Relaxed crystal structures

Ti3Au2N2 (P-3m1), relaxed in r2SCAN:
{"group": "P-3m1", "cell": {"a": 2.991, "c": 11.619}, "sites": [["Ti", "1a", 0, 0, 0], ["N", "2d", "1/3", "2/3", 0.1063], ["Ti", "2d", "2/3", "1/3", 0.2058], ["Au", "2d", "1/3", "2/3", 0.3945]]}

Ti3Au2B4 (P-3m1), relaxed in r2SCAN:
{"group": "P-3m1", "cell": {"a": 3.032, "c": 13.034}, "sites": [["Ti", "1a", 0, 0, 0], ["B", "2d", "1/3", "2/3", 0.1234], ["B", "2d", "2/3", "1/3", 0.1252], ["Ti", "2c", 0, 0, 0.2428], ["Au", "2d", "1/3", "2/3", 0.4076]]}

TiTa2Bi (P4/nmm), relaxed in r2SCAN:
{"group": "P4/nmm", "origin": 2, "cell": {"a": 3.395, "c": 14.789}, "sites": [["Ta", "2c", 0.25, 0.25, 0.0549], ["Ta", "2c", 0.25, 0.25, 0.8388], ["Ti", "2c", 0.25, 0.25, 0.2603], ["Bi", "2c", 0.25, 0.25, 0.6186]]}

TiTa2Tl (P4/nmm), relaxed in r2SCAN:
{"group": "P4/nmm", "origin": 2, "cell": {"a": 3.331, "c": 14.26}, "sites": [["Ta", "2c", 0.25, 0.25, 0.0588], ["Ta", "2c", 0.25, 0.25, 0.8286], ["Ti", "2c", 0.25, 0.25, 0.2781], ["Tl", "2c", 0.25, 0.25, 0.5893]]}

TiTa2Sb (P4/nmm), relaxed in r2SCAN:
{"group": "P4/nmm", "origin": 2, "cell": {"a": 3.408, "c": 14.038}, "sites": [["Ta", "2c", 0.25, 0.25, 0.0567], ["Ta", "2c", 0.25, 0.25, 0.8319], ["Ti", "2c", 0.25, 0.25, 0.2777], ["Sb", "2c", 0.25, 0.25, 0.6164]]}

TiTa2Sn (P4/nmm), relaxed in r2SCAN:
{"group": "P4/nmm", "origin": 2, "cell": {"a": 3.563, "c": 11.882}, "sites": [["Ta", "2c", 0.25, 0.25, 0.0633], ["Ta", "2c", 0.25, 0.25, 0.8139], ["Ti", "2c", 0.25, 0.25, 0.3055], ["Sn", "2c", 0.25, 0.25, 0.5703]]}

Au3Ti6N4 (R3m), relaxed in r2SCAN:
{"group": "R3m", "cell": {"a": 2.985, "c": 63.013}, "sites": [["Au", "3a", 0, 0, 0], ["Au", "3a", 0, 0, 0.4806], ["Au", "3a", 0, 0, 0.1861], ["Ti", "3a", 0, 0, 0.3695], ["Ti", "3a", 0, 0, 0.2971], ["Ti", "3a", 0, 0, 0.7411], ["Ti", "3a", 0, 0, 0.5922], ["Ti", "3a", 0, 0, 0.1124], ["Ti", "3a", 0, 0, 0.8875], ["N", "3a", 0, 0, 0.0548], ["N", "3a", 0, 0, 0.9451], ["N", "3a", 0, 0, 0.4273], ["N", "3a", 0, 0, 0.2393]]}

Ti3Ag2B4 (P-3m1), relaxed in r2SCAN:
{"group": "P-3m1", "cell": {"a": 3.016, "c": 13.262}, "sites": [["Ti", "1a", 0, 0, 0], ["B", "2d", "1/3", "2/3", 0.1221], ["B", "2d", "2/3", "1/3", 0.123], ["Ti", "2c", 0, 0, 0.2389], ["Ag", "2d", "1/3", "2/3", 0.4113]]}

Au3Ti6N4 (P3m1), relaxed in r2SCAN:
{"group": "P3m1", "cell": {"a": 2.996, "c": 20.828}, "sites": [["Au", "1a", 0, 0, 0], ["Ti", "1b", "1/3", "2/3", 0.1093], ["N", "1a", 0, 0, 0.1639], ["Ti", "1c", "2/3", "1/3", 0.219], ["Au", "1a", 0, 0, 0.3238], ["Au", "1c", "2/3", "1/3", 0.4408], ["Ti", "1b", "1/3", "2/3", 0.5457], ["N", "1c", "2/3", "1/3", 0.6008], ["Ti", "1a", 0, 0, 0.6577], ["N", "1b", "1/3", "2/3", 0.718], ["Ti", "1c", "2/3", "1/3", 0.7785], ["N", "1a", 0, 0, 0.8354], ["Ti", "1b", "1/3", "2/3", 0.8903]]}
